Relaxed structures: BeY on amorphous SiO2

The learned potential PET-MAD made the oxide and the electrode by melting and quenching. DFT then relaxed the atoms toward forces of 0.1 eV/Å.

A periodic stack of oxide and electrode (Be30O68Si34Y29), relaxed in r2SCAN:
161
Lattice="10.5 0 0 0 10.5 0 0 0 25.598" pbc="T T T"
O 5.203 0.247 0.028
Si 5.755 1.775 0.067
O 2.063 3.697 0.117
O 4.122 8.25 0.118
O 2.112 6.308 0.343
Si 2.545 7.88 0.3
O 6.716 8.594 0.289
O 4.537 2.763 0.446
O 8.75 3.729 0.441
O 9.159 9.707 0.397
Si 5.272 9.255 0.669
O 6.986 1.855 1.124
Si 8.113 8.706 1.101
Si 3.165 3.188 1.163
O 8.881 7.256 1.227
Si 8.326 2.644 1.602
O 2.121 8.654 1.655
O 9.515 1.574 1.975
O 2.579 1.928 1.992
O 3.427 4.355 2.267
O 5.183 9.397 2.282
O 7.749 9.142 2.615
Si 9.182 6.658 2.674
O 10.069 5.247 2.845
O 7.944 3.363 3.009
O 0.416 9.917 3.032
Si 1.92 9.23 3.162
Si 10.133 0.822 3.287
Si 6.332 9.391 3.444
Si 2.397 1.619 3.568
O 5.434 3.439 3.648
O 7.827 6.47 3.557
O 2.793 0.041 3.703
O 10.237 7.418 3.716
Si 3.99 4.122 3.76
O 0.819 1.789 3.972
O 6.542 0.288 4.207
O 2.429 8.011 4.153
Si 6.921 3.355 4.26
Si 0.084 5.899 4.29
O 9.123 0.793 4.528
O 3.148 2.818 4.451
O 3.958 5.554 4.532
O 5.895 8.29 4.555
O 1.527 5.639 4.861
Si 2.817 6.656 5.033
Si 7.917 5.96 5.104
O 7.012 4.663 5.198
O 7.208 2.26 5.399
Si 7.681 0.519 5.468
O 9.485 5.574 5.456
O 7.992 9.257 5.675
Si 6.539 8.455 6.113
O 7.343 6.911 6.266
Y 0.009 1.56 6.403
O 2.976 7.101 6.557
Y 3.619 2.663 7.212
Y 1.902 9.032 7.362
Y 7.332 2.401 7.729
Y 8.802 9.658 7.785
Y 0.172 4.765 8.361
Y 6.816 6.281 8.463
Y 5.387 9.596 8.593
Be 1.36 1.964 8.678
Y 3.422 6.284 8.771
Be 3.048 0.629 8.909
Be 9.776 2.116 9.175
Be 5.358 3.903 9.157
Be 5.063 1.815 9.418
Be 0.975 7.545 9.613
Be 2.898 8.876 9.839
Y 0.592 10.454 10.432
Y 2.743 3.392 10.568
Y 8.316 4.41 10.798
Y 7.625 0.651 10.943
Be 5.239 5.039 10.91
Be 0.732 5.681 11.017
Y 8.979 7.655 10.959
Be 5.795 2.979 11.224
Y 4.055 0.251 11.467
Y 5.508 7.584 11.772
Y 1.691 8.044 12.418
Y 10.321 2.591 12.751
Be 7.415 2.79 12.76
Be 6.343 4.824 12.829
Be 10.287 5.695 13.099
Be 6.273 9.873 13.119
Be 8 6.353 13.324
Be 7.98 8.741 13.333
Be 9.909 9.888 13.339
Y 3.473 5.213 13.543
Be 8.025 0.533 13.82
Be 8.413 4.338 13.835
Y 5.242 1.875 14.052
Be 9.677 7.699 14.121
Be 4.483 9.428 14.071
Y 2.041 0.626 14.159
Be 8.011 2.42 14.817
Be 1.145 6.585 14.77
Be 3.105 7.988 14.958
Be 9.798 0.795 15.104
Be 1.172 4.126 15.076
Be 6.547 10.211 15.216
Be 8.625 9.403 15.252
Y 6.302 7.562 15.37
Be 3.236 3.222 15.477
Be 9.834 2.899 15.634
Y 6.212 4.294 15.839
Y 9.474 5.599 16.093
Y 0.582 8.902 16.361
Y 2.771 5.82 16.782
Y 4.052 10.209 16.886
Y 8.039 1.006 17.113
Y 1.489 1.98 17.146
O 3.091 0.892 18.598
O 8.021 0.924 19.604
Si 4.874 9.041 19.599
O 5.005 5.108 19.782
O 10.161 9.69 19.781
O 3.236 3.082 19.916
O 5.878 2.679 20.01
O 5.783 10.489 19.972
Si 3.016 1.464 20.092
O 5.784 7.676 20.064
Si 6.588 1.301 20.443
Si 4.65 3.67 20.464
Si 8.799 10.285 20.521
O 1.515 1.078 20.603
Si 5.475 6.304 20.814
O 3.9 9.116 21.002
Si 0.561 10.372 21.024
O 7.778 9.222 21.167
O 3.983 1.134 21.387
O 9.703 0.536 21.673
O 6.729 5.668 21.709
O 7.224 1.577 21.935
O 4.207 6.419 21.865
O 1.173 9.259 22.015
O 4.449 3.856 22.072
Si 4.219 10.195 22.158
Si 7.106 9.078 22.666
O 5.739 9.993 22.761
Si 4.114 5.198 22.943
O 6.599 7.658 23.172
Si 6.747 6.064 23.317
Si 7.675 2.134 23.401
O 8.592 3.476 23.354
O 3.127 10.223 23.382
Si 1.642 9.584 23.548
O 2.659 5.159 23.642
O 8.42 9.338 23.572
O 5.376 5.433 23.968
O 6.286 2.297 24.226
O 0.416 10.461 24.172
O 8.025 5.714 24.26
O 8.604 1.214 24.353
O 1.77 8.337 24.547
Si 9.329 10.298 24.494
Si 9.032 4.462 24.592
O 0.094 4.973 24.567
Si 1.687 5.073 24.951

A periodic stack of oxide and electrode (Be30O68Si34Y29), relaxed in r2SCAN:
161
Lattice="10.5 0 0 0 10.5 0 0 0 26.5652" pbc="T T T"
O 4.27 0.659 0.278
O 1.505 6.07 0.528
O 3.083 3.99 0.987
Si 7.269 8.407 1.14
O 5.857 9.173 1.083
O 8.43 9.499 1.392
Si 4.81 10.312 1.531
O 0.04 8.049 1.554
Si 0.911 6.724 1.891
O 3.548 9.469 2.13
O 0.081 0.223 2.25
Si 9.784 9.315 2.249
O 2.168 1.859 2.384
O 7.201 7.33 2.384
O 5.527 0.861 2.52
Si 2.964 3.295 2.466
O 0.049 5.576 2.667
O 2.097 7.295 2.843
O 4.674 7.199 3.014
Si 0.76 1.427 3.096
Si 3.392 8.192 3.117
O 10.428 2.839 3.208
O 4.391 3.064 3.168
O 2.107 4.247 3.461
Si 0.492 4.329 3.637
Si 6.13 7.603 3.57
Si 5.219 1.811 3.798
O 9.384 8.915 3.758
O 6.221 9.218 4.008
O 0.991 0.802 4.583
O 6.499 2.356 4.591
O 3.363 8.811 4.611
O 4.275 0.91 4.791
O 0.093 4.667 5.16
O 6.336 7.182 5.165
Si 9.361 8.445 5.291
O 7.994 4.425 5.373
O 9.235 6.856 5.397
Si 3.861 10.047 5.524
Si 6.476 8.799 5.59
Si 7.317 2.996 5.88
Si 9.268 5.291 5.896
O 0.237 9.036 5.941
Si 0.999 0.001 5.98
O 8.011 9.077 6.04
O 8.527 1.947 6.229
O 5.199 9.497 6.418
O 2.56 10.331 6.453
O 0.163 0.73 7.147
O 6.402 3.244 7.163
O 9.317 5.362 7.508
Si 9.528 2.004 7.583
Y 7.818 6.553 8.793
Y 10.276 9.942 9.021
Y 10.444 4.131 9.107
Y 4.934 9.796 9.09
Y 6.378 2.907 9.268
Be 7.576 0.255 9.602
Be 9 1.742 9.744
Y 2.376 7.168 9.76
Be 2.518 1.478 9.905
Be 7.386 8.803 10.261
Be 2.266 9.883 10.343
Be 5.322 7.389 10.423
Be 5.987 5.354 10.748
Be 8.742 3.212 11.136
Be 8.176 5.234 11.168
Y 3.383 4.147 11.259
Be 7.119 7.061 11.495
Y 9.809 7.79 11.57
Be 3.798 8.49 11.588
Y 0.462 1.301 11.917
Be 5.997 8.865 11.925
Y 4.046 0.737 12.143
Be 1.755 9.115 12.178
Y 7.771 0.489 12.411
Y 0.227 4.792 12.437
Be 2.208 6.987 12.503
Y 6.348 3.556 12.835
Be 7.987 6.102 13.165
Y 4.985 6.559 13.343
Be 7.661 8.213 13.521
Be 2.296 2.723 13.721
Be 3.108 8.6 13.736
Be 0.987 8.069 13.922
Be 9.629 9.207 14.018
Be 3.843 4.07 14.057
Be 9.506 7.053 14.398
Be 0.339 2.676 14.521
Be 4.261 2.039 14.637
Y 5.607 9.74 14.94
Y 1.737 0.301 15.044
Y 8.476 4.155 15.024
Be 6.356 1.932 15.19
Y 1.375 5.507 15.215
Be 8.353 8.322 15.741
Be 5.32 3.695 15.76
Be 3.953 5.242 15.81
Be 0.053 8.357 15.825
Y 8.798 0.649 15.941
Be 2.973 3.231 15.869
Y 6.262 6.535 16.521
Y 3.029 8.002 16.498
Y 4.352 1.237 17.396
Y 0.475 2.915 17.378
Y 9.422 6.354 17.712
Y 7.465 3.356 18.145
Y 0.614 9.587 18.27
Y 3.553 4.638 18.397
Y 7.512 9.114 18.579
O 9.513 4.26 19.086
Si 6.578 5.942 19.147
O 1.452 3.555 19.541
O 9.397 7.981 19.549
Y 4.505 7.763 19.819
Si 0.15 4.481 20.18
O 6.164 9.333 20.336
Si 4.303 2.582 20.483
O 3.64 5.743 20.488
O 0.413 6.055 20.493
O 0.985 8.846 20.612
O 0.965 1.014 20.772
O 4.944 1.11 20.849
Si 10.383 7.572 20.765
O 6.091 6.243 20.88
Si 1.45 2.574 20.957
O 5.241 3.691 21.314
Si 4.878 5.264 21.438
O 2.925 2.581 21.543
O 0.245 3.544 21.54
Si 5.563 10.287 21.477
Si 0.754 10.152 21.62
O 4.314 9.315 22.036
O 9.686 10.068 22.107
O 10.009 7.62 22.37
O 6.601 0.202 22.657
O 1.827 9.883 22.797
O 4.568 5.56 23.005
Si 9.331 8.862 23.212
Si 3.23 9.211 23.265
O 7.916 8.189 23.646
O 3.083 7.653 23.682
O 0.354 1.798 23.789
Si 6.725 0.621 24.223
Si 4.145 6.516 24.216
O 8.216 1.238 24.521
O 9.876 9.706 24.532
O 3.769 10.015 24.534
Si 9.8 0.854 24.708
O 5.449 1.546 24.653
O 5.503 7.321 24.653
Si 6.845 8.19 24.892
O 2.753 1.829 25.079
O 6.54 9.767 25.091
Si 1.21 2.3 25.151
Si 4.066 0.917 25.28
O 3.443 5.617 25.391
O 1.341 3.874 25.563
O 0.113 1.407 26.058
O 7.5 7.663 26.282
Si 2.362 4.885 26.384

A periodic stack of oxide and electrode (Be30O68Si34Y29), relaxed in r2SCAN:
161
Lattice="10.5 0 0 0 10.5 0 0 0 26.2561" pbc="T T T"
Si 1.457 9.46 0.248
O 1.355 5.488 0.518
Si 0.238 6.677 0.646
O 1.056 8.044 0.859
Si 4.081 2.969 1.03
O 3.846 4.587 0.98
O 6.007 8.416 1.124
Si 1.343 1.634 1.331
O 1.567 0.03 1.454
O 2.734 2.354 1.677
O 5.379 2.474 1.852
O 9.698 6.617 1.889
O 6.765 0.155 2.3
O 0.131 2.116 2.287
Si 6.465 9.065 2.54
Si 6.153 1.541 2.932
O 7.794 8.231 3.006
Si 8.962 7.127 3.249
O 7.322 2.394 3.652
O 5.286 9.002 3.683
Si 0.152 2.418 3.868
O 8.389 5.767 3.953
O 5.103 1.073 4.08
O 10.385 3.998 4.122
O 1.604 1.903 4.335
O 10.03 7.778 4.311
O 9.572 1.639 4.797
O 3.844 4.869 4.814
Si 4.758 10.126 4.765
Si 9.231 4.795 4.944
O 1.721 6.471 5.009
O 3.142 10.296 5.05
Si 7.943 1.993 5.163
Si 2.311 1.117 5.549
Si 0.345 7.112 5.566
O 8.307 3.69 5.727
Si 3.063 6.002 5.774
Si 3.933 3.798 6.044
O 9.963 5.774 6.036
O 3.406 2.242 6.07
O 5.487 9.96 6.211
O 3.844 7.226 6.36
O 5.408 3.562 6.586
O 1.282 0.816 6.741
O 0.529 7.992 6.89
Y 7.8 9.781 6.899
O 2.864 4.729 6.954
Y 5.182 1.462 7.556
Y 9.901 1.909 7.584
Y 7.071 4.434 7.71
Y 4.839 8.281 7.955
Si 7.344 7.19 8.059
Y 1.449 9.685 8.29
Y 9.967 6.746 8.572
Y 2.116 3.781 9.177
Be 9.396 10.214 9.173
Be 7.686 8.855 9.539
Be 4.05 10.454 9.624
Y 7.077 1.034 9.954
Be 5.756 3.592 9.988
Be 4.323 2.088 10.291
Be 0.196 1.099 10.442
Be 5.66 9.131 10.64
Y 9.324 3.706 10.71
Be 1.203 6.261 10.662
Be 2.42 0.775 10.942
Y 6.985 6.442 10.885
Y 3.102 8.474 11.486
Y 10.041 8.799 11.52
Be 4.638 0.429 11.601
Be 1.374 2.614 11.624
Y 3.848 4.999 11.641
Be 8.964 1.274 12.06
Be 1.195 4.675 12.056
Be 9.879 6.013 12.074
Be 3.393 2.104 12.243
Be 1.414 6.711 12.71
Y 6.17 2.8 12.797
Y 7.133 9.764 13.051
Be 7.84 5.083 13.168
Be 2.264 3.331 13.524
Y 0.633 0.897 13.621
Be 8.774 6.908 13.729
Be 1.26 8.761 13.746
Be 8.387 1.869 14.102
Be 2.348 5.409 14.053
Y 5.375 6.795 14.139
Y 10.188 4.224 14.31
Y 3.776 0.189 14.374
Be 2.73 7.528 14.368
Be 9.763 8.628 14.531
Be 0.621 6.927 14.617
Be 6.351 1.192 15.204
Be 7.633 5.689 15.22
Be 7.772 7.985 15.257
Y 4.187 3.625 15.482
Be 6.115 9.352 15.734
Be 4.103 8.418 16.131
Y 8.68 0.063 16.192
Y 1.406 9.29 16.506
Y 7.484 3.217 16.778
Y 2.419 6.082 16.752
Y 1.087 2.58 16.918
Y 9.579 6.524 16.886
Y 6.128 7.012 17.313
Y 5.11 0.521 17.639
O 6.545 2.196 18.65
Si 9.665 0.947 18.862
O 0.015 2.518 19.141
O 0.268 10.293 19.481
O 0.373 7.539 19.894
O 0.996 4.892 19.97
O 5.926 0.166 20.081
O 8.519 1.115 20.09
Si 6.952 1.526 20.052
Si 0.254 3.483 20.429
Si 0.26 9.07 20.532
Si 1.033 6.319 20.77
O 2.543 6.8 21.145
O 4.195 8.903 21.22
O 9.469 3.986 21.345
O 9.334 9.085 21.264
O 1.2 2.63 21.44
Si 5.486 9.842 21.448
O 6.618 2.304 21.459
O 1.548 9.183 21.535
Si 2.846 8.247 21.847
O 6.747 8.911 21.883
O 0.187 6.131 22.151
Si 8.267 9.097 22.443
O 5.118 0.487 22.545
Si 9.84 4.851 22.708
Si 5.832 1.939 22.834
Si 1.073 2.535 23.05
O 8.301 0.003 23.218
O 4.844 3.156 23.243
O 3.01 8.019 23.435
O 8.69 7.957 23.482
O 0.213 1.273 23.557
O 0.326 3.891 23.571
O 2.517 2.288 23.684
O 8.632 5.39 23.652
O 6.695 1.72 24.19
Si 3.678 3.146 24.373
Si 8.62 6.769 24.55
Si 7.725 0.564 24.622
O 3.034 4.58 24.767
O 5.167 8.435 24.834
Si 3.591 8.162 24.932
Si 10.452 0.987 25.123
O 8.905 1.268 25.462
O 9.913 6.705 25.513
O 7.323 7.096 25.477
O 7.195 9.826 25.51
O 0.302 9.943 25.469
O 4.216 2.463 25.743
O 2.857 9.38 25.7
Si 6.442 8.43 25.817
O 3.397 6.857 25.854
O 0.878 1.941 26.06
Si 2.88 5.378 26.183

A periodic stack of oxide and electrode (Be30O68Si34Y29), relaxed in r2SCAN:
161
Lattice="10.5 0 0 0 10.5 0 0 0 26.0247" pbc="T T T"
Si 1.293 2.298 0.233
O 5.993 4.955 0.521
Si 7.324 4.028 0.554
O 3.221 8.686 0.556
O 10.477 2.869 1
Si 4.483 5.348 0.987
O 2.555 2.233 1.213
O 7.064 2.597 1.262
O 8.56 4.725 1.329
O 7.943 8.482 1.325
O 0.6 5.286 1.771
O 4.387 6.733 1.829
Si 9.966 4.136 1.874
O 3.999 4.209 2.011
Si 3.337 7.951 2.025
O 4.895 1.718 2.349
Si 3.598 2.693 2.343
O 1.883 7.421 2.476
Si 6.402 2.204 2.671
Si 8.785 8.515 2.712
O 9.795 9.789 2.659
Si 0.665 6.467 2.889
O 9.741 7.229 2.866
O 3.806 8.982 3.18
O 7.271 1.054 3.44
O 0.893 1.227 3.532
O 9.787 3.803 3.461
O 6.359 3.546 3.622
O 3.004 2.658 3.839
O 7.758 8.725 3.948
Si 0.054 10.41 3.923
O 0.841 5.718 4.332
Si 1.803 1.983 4.664
Si 4.282 8.897 4.734
O 0.952 9.354 4.724
Si 0.02 4.376 4.812
O 5.425 7.754 4.78
Si 8.006 1.067 4.902
O 9.431 0.372 5.013
O 7.812 6.414 4.968
Si 7.026 7.815 5.098
Si 6.601 3.363 5.22
O 4.811 10.339 5.228
O 8.05 2.61 5.36
O 0.995 3.203 5.371
O 5.456 2.327 5.723
O 2.221 0.866 5.769
O 3.069 8.586 5.796
O 9.53 4.763 6.037
O 7.156 0.352 6.088
Si 1.777 9.747 6.147
O 6.72 4.593 6.218
Si 5.575 0.796 6.275
Si 8.098 5.577 6.383
O 7.124 8.288 6.637
O 5.298 0.868 7.838
Y 8.807 9.266 7.756
Y 2.438 7.47 7.917
Y 6.539 6.938 8.507
Y 9.892 5.693 8.685
Y 1.144 0.271 8.944
Y 6.817 2.366 9.052
Y 2.726 3.884 9.449
Y 4.393 10.392 9.586
Be 5.338 4.7 9.756
Be 0.359 8.259 10.029
Be 8.698 7.942 10.327
Be 2.445 8.528 10.296
Be 6.846 9.143 10.287
Be 1.554 6.325 10.468
Y 8.988 0.358 10.851
Y 7.526 5.171 11.315
Be 2.059 1.573 11.383
Be 10.098 6.629 11.354
Y 4.402 6.924 11.378
Be 6.328 0.471 11.538
Be 1.416 9.824 11.495
Y 10.368 3.528 11.722
Y 4.896 2.8 11.834
Be 1.548 7.713 12.074
Be 10.133 8.708 12.108
Be 7.674 2.354 12.204
Be 0.528 0.693 12.684
Y 7.385 8.42 12.926
Y 2.452 4.734 13.033
Y 3.75 10.204 12.991
Be 5.336 5.097 13.51
Be 2.807 7.678 13.737
Be 1.065 9.147 13.688
Be 9.531 1.84 13.848
Be 9.546 10.121 13.836
Y 10.357 6.578 14.134
Y 6.804 0.995 14.409
Y 7.759 4.135 14.593
Be 4.19 6.42 14.606
Be 0.221 3.769 14.702
Be 6.374 6.588 14.688
Be 4.936 8.363 14.85
Y 1.499 1.148 15.135
Y 4.34 3.179 15.619
Be 10.184 9.058 15.552
Be 4.505 10.326 15.861
Be 9.23 0.551 15.969
Be 9.573 2.64 16.05
Be 8.105 6.521 16.051
Y 2.356 8.223 16.328
Be 9.601 4.978 16.485
Y 7.278 9.037 16.469
Be 10.021 7.305 16.723
Y 5.57 6.155 17.197
Y 7.177 2.269 17.631
Y 1.295 3.647 17.589
Y 3.252 0.964 18.199
Si 4.305 3.652 18.253
Y 10.247 9.594 18.41
Y 8.764 6.393 18.863
O 6.657 5.694 19.128
O 1.572 2.335 19.498
O 4.581 4.151 19.904
O 7.1 3.295 20.112
O 10.149 7.953 20.052
Si 6.066 4.655 20.205
O 9.714 3.09 20.564
Si 0.646 2.276 20.788
O 0.188 0.695 21.05
Si 8.233 2.756 21.158
O 8.254 6.882 21.299
O 8.18 1.172 21.508
Si 9.574 7.859 21.536
O 6.115 5.393 21.657
Si 9.461 0.346 22.085
O 9.064 9.3 22.073
O 1.251 2.858 22.192
Si 7.079 6.465 22.371
O 7.932 3.49 22.532
O 10.421 7.21 22.765
O 6.335 7.82 22.841
O 2.177 5.026 23.374
Si 1.116 3.798 23.504
O 9.927 0.778 23.58
O 7.831 5.804 23.636
O 10.086 4.321 23.693
Si 8.476 4.324 23.783
O 3.045 7.431 24.14
Si 5.983 8.572 24.226
O 4.614 9.506 24.218
Si 0.078 7.587 24.349
O 0.71 9.091 24.391
Si 2.438 6.013 24.629
O 1.559 3.143 24.909
O 7.214 9.354 24.86
Si 0.033 10.481 24.878
O 7.861 3.669 25.102
O 0.958 6.481 25.137
O 9.175 7.661 25.153
Si 3.902 8.35 25.156
O 5.345 7.54 25.337
O 1.113 0.802 25.703
O 3.411 5.405 25.772
Si 8.392 8.893 25.859
O 9.344 10.182 25.916

A periodic stack of oxide and electrode (Be30O68Si34Y29), relaxed in r2SCAN:
161
Lattice="10.5 0 0 0 10.5 0 0 0 26.0834" pbc="T T T"
O 5.655 4.538 0
Si 0.684 0.471 0.123
Si 0.819 6.131 0.406
O 1.407 1.873 0.598
O 7.858 9.422 0.61
Si 0.464 3.202 0.79
O 4.62 8.242 0.884
O 1.036 4.677 1.109
O 0.924 9.855 1.274
Si 5.638 5.187 1.467
O 0.392 7.253 1.508
O 6.917 6.251 1.622
O 4.212 5.876 1.833
O 9.963 2.855 2.027
Si 4.081 7.473 2.203
Si 1.071 8.545 2.23
Si 7.634 9.722 2.165
O 6.157 10.439 2.326
O 2.595 8.062 2.544
O 8.922 0.143 2.628
O 6.259 4.256 2.692
Si 7.394 5.443 2.989
O 8.937 4.99 3.071
O 7.597 8.489 3.232
Si 9.694 3.614 3.427
O 5 7.703 3.505
O 0.287 9.039 3.601
Si 5.616 0.333 3.799
Si 9.993 10.452 3.849
O 4.073 0.691 4.066
O 0.572 1.118 4.162
O 6.621 1.494 4.264
O 0.55 3.744 4.298
O 7.054 6.287 4.301
Si 6.457 7.847 4.278
O 8.747 2.778 4.445
O 5.949 9.573 4.806
O 8.916 0.145 5.14
Si 7.971 1.548 5.095
Si 0.984 2.404 5.154
O 2.602 2.483 5.255
Si 3.575 1.223 5.558
O 6.399 7.755 6.021
O 4.923 1.676 6.332
O 2.704 0.209 6.479
Si 5.372 9.059 6.462
O 0.34 2.291 6.628
O 7.662 1.753 6.679
O 6.334 10.201 7.324
Y 2.668 8.663 7.435
Si 6.039 1.505 7.571
Y 8.701 9.987 7.555
Y 6.34 6.291 7.824
Y 9.188 3 8.123
Y 1.802 1.231 8.417
Y 10.088 6.792 8.603
Be 0.422 9.408 9.229
Y 2.45 4.789 9.566
Y 5.66 9.598 9.574
Be 9.836 0.831 9.735
Be 8.013 5.146 9.774
Be 7.76 7.564 9.885
Y 5.615 3.057 9.966
Be 8.945 9.337 10.149
Be 10.2 4.614 10.183
Be 7.792 0.726 10.264
Be 0.523 2.515 10.417
Be 3.805 0.928 10.901
Y 2.644 8.537 10.906
Y 5.492 6.319 11.148
Be 10.38 8.066 11.105
Be 0.891 6.118 11.45
Be 6.023 1.018 11.711
Be 2.347 2.365 11.692
Y 8.582 2.911 11.76
Be 0.826 4.008 11.785
Y 0.244 0.183 12.298
Y 8.668 6.236 12.487
Y 7.437 9.299 12.47
Be 4.549 2.457 12.571
Y 3.023 4.85 13.047
Be 5.854 4.154 13.05
Be 0.703 2.817 13.444
Y 4.249 10.18 13.521
Be 0.368 4.942 13.574
Y 1.317 7.707 13.979
Y 7.021 1.775 14.339
Be 9.105 3.869 14.268
Be 9.744 1.829 14.601
Be 7.149 4.804 14.592
Be 9.205 8.108 14.76
Y 5.102 6.966 14.934
Be 9.724 5.788 15.026
Be 9.165 10.229 15.035
Be 7.225 8.862 15.084
Be 0.407 3.664 15.425
Y 1.61 0.802 15.472
Be 7.815 6.772 15.556
Y 4.501 3.268 15.665
Be 0.115 8.989 16.287
Be 9.644 7.079 16.645
Be 8.493 8.867 16.718
Y 5.743 10.316 16.741
Y 8.456 4.313 16.989
Y 1.54 5.625 16.966
Y 2.873 8.606 17.297
Si 1.044 2.723 17.381
Y 9.103 1.105 17.642
Y 7.006 7.22 18.384
O 1.931 7.047 18.738
O 7.304 5.136 18.812
O 8.434 2.873 18.893
O 1.533 3.231 19.005
Y 10.155 8.429 19.035
Si 7.949 4.069 19.867
O 8.58 7.353 20.239
O 2.311 0.972 20.381
Si 1.442 2.407 20.398
Si 2.058 7.039 20.354
Si 9.646 0.494 20.506
O 2.525 8.613 20.611
O 9.189 4.808 20.657
O 10.451 1.914 20.819
O 3.024 5.881 20.947
O 0.508 6.818 20.862
O 6.848 3.677 20.978
O 0.324 9.837 21.022
Si 1.945 10.072 21.141
Si 9.44 6.324 21.165
O 1.935 3.465 21.543
O 8.428 0.365 21.617
O 4.438 3.756 21.948
Si 3.032 4.569 21.959
Si 5.966 3.288 22.258
O 6.33 1.721 22.582
O 2.503 10.257 22.636
O 9.235 6.354 22.773
Si 7.772 1.016 22.926
O 2.658 5.243 23.406
O 8.849 2.097 23.52
O 6.345 4.098 23.587
O 2.011 7.9 23.694
Si 2.364 9.473 24.029
O 7.609 10.472 24.154
Si 2.773 6.577 24.311
Si 9.019 6.541 24.368
O 4.324 6.957 24.54
O 8.758 8.118 24.612
O 6.219 8.511 24.901
O 3.746 9.501 24.863
O 1.25 10.289 24.86
O 7.845 5.6 24.953
Si 9.061 2.284 25.109
Si 6.905 4.292 25.068
Si 7.65 9.171 25.107
O 10.321 6.15 25.234
O 10.205 3.373 25.447
Si 4.725 8.304 25.359
O 7.67 2.958 25.639
O 2.256 6.445 25.837
O 9.636 0.924 25.851

A periodic stack of oxide and electrode (Be30O68Si34Y29), relaxed in r2SCAN:
161
Lattice="10.5 0 0 0 10.5 0 0 0 24.6766" pbc="T T T"
Si 6.867 5.145 0.211
Si 4.081 6.217 0.204
O 3.243 4.837 0.415
O 5.629 9.757 0.355
O 9.432 3.248 0.472
O 5.606 6.015 0.625
O 8.108 10.494 0.596
Si 4.339 0.219 0.713
Si 0.573 7.431 0.808
O 9.448 7.546 0.842
O 0.919 5.851 0.881
O 3.511 7.284 1.232
O 1.282 3.268 1.41
Si 1.967 4.744 1.431
O 7.99 5.311 1.351
O 3.198 9.848 1.421
O 4.678 1.402 1.73
Si 10.273 2.786 1.807
O 10.044 1.165 1.924
Si 8.613 6.672 1.922
O 1.3 8.225 2.033
Si 8.574 0.481 2.091
Si 2.911 8.444 2.146
O 7.376 7.542 2.501
O 7.591 1.591 2.723
O 5.731 3.394 3.019
O 2.408 5.062 2.964
Si 4.568 2.225 3.095
O 9.7 6.431 3.076
O 9.818 3.431 3.216
O 8.565 9.753 3.168
O 3.078 2.615 3.495
O 3.633 8.397 3.592
Si 7.634 8.554 3.726
Si 6.751 2.39 3.86
Si 2.622 4.033 4.218
O 5.401 1.443 4.326
O 6.214 8.993 4.34
Si 9.692 6.583 4.686
Si 4.67 8.619 4.824
Si 9.993 3.583 4.892
O 8.421 7.701 4.934
O 1.198 3.786 4.977
O 7.503 2.893 5.13
O 9.33 5.106 5.223
O 0.568 7.166 5.236
O 3.703 4.382 5.317
O 4.153 9.818 5.768
O 4.884 7.367 5.85
Y 4.773 1.164 6.85
Si 1.309 6.703 6.795
Y 6.936 7.895 6.945
Y 4.115 5.492 7.09
Y 8.133 2.709 7.171
Y 1.189 3.269 7.369
Y 3.292 8.682 7.539
Y 10.398 9.373 7.659
Be 2.087 0.644 8.155
Be 7.61 10.434 8.333
Be 5.851 3.534 8.672
Be 6.731 5.585 8.65
Y 10.12 6.045 8.834
Be 5.749 9.457 8.971
Be 5.307 7.386 9.236
Be 3.909 10.127 9.735
Be 2.058 4.886 9.812
Y 3.195 2.33 9.896
Be 1.783 10.021 9.885
Y 7.893 8.004 10.237
Be 0.495 3.606 10.276
Y 9.869 0.894 10.439
Be 0.177 8.641 10.432
Y 8.144 3.98 10.568
Y 6.295 1.178 10.671
Y 4.9 5.084 10.809
Y 2.627 7.549 10.787
Be 3.035 0.086 11.646
Be 1.982 3.896 11.93
Be 1.157 9.815 12.049
Be 10.324 3.004 12.325
Y 10.457 5.99 12.343
Y 5.228 8.735 12.262
Be 1.577 1.646 12.38
Be 9.859 8.787 12.423
Be 7.918 9.972 12.486
Be 8.051 1.994 12.74
Be 7.488 5.763 12.75
Be 6.575 3.725 12.882
Be 8.115 7.901 13.139
Y 4.273 2.09 13.49
Be 2.399 0.121 13.671
Be 8.688 3.938 13.708
Be 6.659 0.505 13.864
Y 4.06 5.527 13.947
Y 9.988 0.468 14.23
Be 6.589 6.925 14.266
Y 2.123 8.159 14.477
Be 6.983 2.565 14.644
Be 6.928 8.987 14.64
Y 1.193 3.641 14.73
Be 6.853 4.771 14.826
Be 4.585 9.882 14.778
Y 9.118 6.563 15.404
Y 2.469 0.742 16.377
Y 8.926 2.942 16.6
Y 4.839 3.604 16.563
Y 5.314 7.486 16.577
Y 6.322 0.373 16.661
Y 1.916 5.875 17.241
O 7.615 1.478 18.006
O 9.766 2.128 18.932
Si 6.831 8.891 19.029
O 6.451 7.232 19.091
O 2.174 1.927 19.235
Si 8.2 1.82 19.447
O 4.901 2.639 19.527
O 1.754 5.918 19.654
Si 0.625 2.155 19.814
O 7.492 3.22 19.886
Si 3.467 2.284 20.229
O 5.662 5.074 20.18
O 8.166 8.831 20.164
O 6.009 9.787 20.273
Si 6 3.523 20.413
O 0.542 3.63 20.503
Si 6.565 6.391 20.488
O 8.066 0.869 20.75
Si 1.757 4.627 20.786
O 0.426 0.965 20.854
O 3.066 3.708 20.918
O 3.433 7.507 20.908
O 8.021 5.856 21.003
Si 1.932 6.978 20.976
Si 7.407 9.909 21.142
O 3.701 1.147 21.331
O 0.905 8.143 21.332
O 5.908 7.299 21.667
O 5.818 3.169 21.978
O 1.71 5.699 21.999
Si 4.447 7.765 22.158
Si 0.454 0.644 22.428
Si 8.692 5.865 22.495
O 4.272 9.324 22.539
Si 3.453 0.212 22.631
O 9.354 7.306 22.676
Si 0.05 8.357 22.724
O 9.976 9.886 22.732
O 1.874 10.475 22.739
O 7.3 9.648 22.76
O 8.221 2.713 22.865
O 9.773 4.685 22.869
O 0.201 2.055 23.188
Si 6.671 2.729 23.279
O 4 6.811 23.379
Si 9.592 3.201 23.544
O 7.454 5.725 23.505
O 6.312 1.25 23.699
O 3.793 0.912 24.035
O 0.973 8.057 24.03
Si 6.905 10.343 24.19
O 6.404 3.638 24.577
